Relaxed structures from a DFT study of these cases:
- W in place of one Ir atom 0.3 Å below the Al/Ir-terminated IrAl(110) surface
- W in place of one Ir atom 2.3 Å below the Al/Ir-terminated IrAl(110) surface
- W in place of one Ir atom 4.4 Å below the Al/Ir-terminated IrAl(110) surface

They can include metastable forms, forms that only their symmetry keeps from distorting, and reference structures, such as a clean host or a free molecule. Many lattices were held, and may come from another functional. Learned potentials proposed many of the starting structures, and made any amorphous part.

A slab (24 Al, 23 Ir and 1 W atoms), relaxed in rev-vdW-DF2 with the first 16 atoms held:
48
Lattice="7.3646 0 0 -2.4549 6.9434 0 0 0 24.1" pbc="T T F"
Al 3.682 0 5.5
Ir 6.137 0.868 5.5
Al 1.227 1.736 5.5
Ir 3.682 2.604 5.5
Al -1.227 3.472 5.5
Ir 1.227 4.34 5.5
Al 3.682 5.207 5.5
Ir -1.227 6.075 5.5
Al 0 0 7.626
Ir 2.455 0.868 7.626
Al 4.91 1.736 7.626
Ir 0 2.604 7.626
Al 2.455 3.472 7.626
Ir 4.91 4.34 7.626
Al 0 5.207 7.626
Ir 2.455 6.075 7.626
Al 3.676 0.005 9.74
Al 1.235 1.731 9.74
Al -1.218 3.466 9.722
Al 3.674 5.214 9.721
Ir 6.138 0.868 9.759
Ir 3.682 2.602 9.756
Ir 1.228 4.34 9.759
Ir -1.226 6.077 9.756
Ir 4.911 4.34 11.816
Al 0.012 0.007 11.907
Ir 2.456 0.868 11.891
Al 4.9 1.729 11.907
Ir 0.007 2.6 11.853
Al 2.453 3.459 11.907
Al 0.004 5.22 11.907
Ir 2.451 6.08 11.853
Al 6.118 3.487 13.911
Al 3.705 5.193 13.911
Ir 6.139 0.868 13.973
Ir 3.694 2.618 13.992
Ir 1.229 4.34 13.973
Ir -1.236 6.062 13.992
Al 1.212 1.748 14.075
Al 1.246 6.931 14.075
Ir -0.283 2.806 16.022
Ir 2.743 5.874 16.023
Ir 2.457 0.867 16.054
W 4.912 4.34 16.157
Al 0.042 0.205 16.362
Al 4.871 1.533 16.36
Al 2.279 3.365 16.36
Al 0.183 5.313 16.362

A slab (24 Al, 23 Ir and 1 W atoms), relaxed in rev-vdW-DF2 with the first 16 atoms held:
48
Lattice="7.3646 0 0 -2.4549 6.9434 0 0 0 24.1" pbc="T T F"
Al 3.682 0 5.5
Ir 6.137 0.868 5.5
Al 1.227 1.736 5.5
Ir 3.682 2.604 5.5
Al -1.227 3.472 5.5
Ir 1.227 4.34 5.5
Al 3.682 5.207 5.5
Ir -1.227 6.075 5.5
Al 0 0 7.626
Ir 2.455 0.868 7.626
Al 4.91 1.736 7.626
Ir 0 2.604 7.626
Al 2.455 3.472 7.626
Ir 4.91 4.34 7.626
Al 0 5.207 7.626
Ir 2.455 6.075 7.626
Al 1.225 1.736 9.736
Al 6.13 3.481 9.736
Al 3.693 5.204 9.736
Al 1.229 6.942 9.736
Ir 6.134 0.871 9.751
Ir 3.684 2.606 9.753
Ir 1.231 4.338 9.751
Ir -1.227 6.076 9.764
Ir -0.013 2.618 11.833
Ir 2.473 6.068 11.832
Al 0.007 0.002 11.893
Ir 2.468 0.886 11.862
Al 4.892 1.747 11.905
Al 2.471 3.458 11.905
Ir 4.903 4.33 11.912
Al 0 5.214 11.893
Ir 6.119 0.907 13.931
Ir 1.271 4.336 13.931
Al 1.116 1.737 13.962
Ir -1.206 6.105 13.988
Al 1.266 6.838 13.962
Al -1.18 3.495 14.068
Al 3.688 5.26 14.068
W 3.627 2.525 14.257
Ir 2.6 1.073 15.949
Ir 0.111 2.636 16.066
Ir 4.96 4.41 16.056
Ir 2.449 6.191 16.066
Al 0.011 0.057 16.263
Al 0.051 5.236 16.263
Al 5.128 1.797 16.512
Al 2.44 3.698 16.512

A slab (24 Al, 23 Ir and 1 W atoms), relaxed in rev-vdW-DF2 with the first 16 atoms held:
48
Lattice="7.3646 0 0 -2.4549 6.9434 0 0 0 24.1" pbc="T T F"
Al 3.682 0 5.5
Ir 6.137 0.868 5.5
Al 1.227 1.736 5.5
Ir 3.682 2.604 5.5
Al -1.227 3.472 5.5
Ir 1.227 4.34 5.5
Al 3.682 5.207 5.5
Ir -1.227 6.075 5.5
Al 0 0 7.626
Ir 2.455 0.868 7.626
Al 4.91 1.736 7.626
Ir 0 2.604 7.626
Al 2.455 3.472 7.626
Ir 4.91 4.34 7.626
Al 0 5.207 7.626
Ir 2.455 6.075 7.626
Ir 6.137 0.868 9.74
Ir 3.691 2.616 9.734
Ir 1.227 4.339 9.74
Ir -1.237 6.062 9.734
Al 3.68 0.001 9.751
Al 1.229 1.734 9.751
Al 6.132 3.475 9.754
Al 3.687 5.204 9.754
W 2.455 0.868 11.914
Al 4.923 1.742 11.903
Ir -0.015 2.615 11.87
Al 2.457 3.486 11.903
Ir 4.91 4.34 11.884
Al -0.002 5.194 11.903
Ir 2.471 6.065 11.87
Al 4.898 6.937 11.902
Ir 6.138 0.869 13.987
Ir 3.697 2.624 13.988
Ir 1.228 4.341 13.987
Ir -1.241 6.057 13.988
Al 1.225 1.739 14.089
Al 6.134 3.475 14.056
Al 3.686 5.206 14.056
Al 1.231 6.942 14.089
Ir 2.455 0.869 16.098
Ir -0.024 2.623 16.068
Ir 4.911 4.341 16.091
Ir 2.48 6.06 16.068
Al 0.006 0.011 16.295
Al 4.905 1.728 16.294
Al 2.449 3.464 16.294
Al 0.008 5.217 16.295
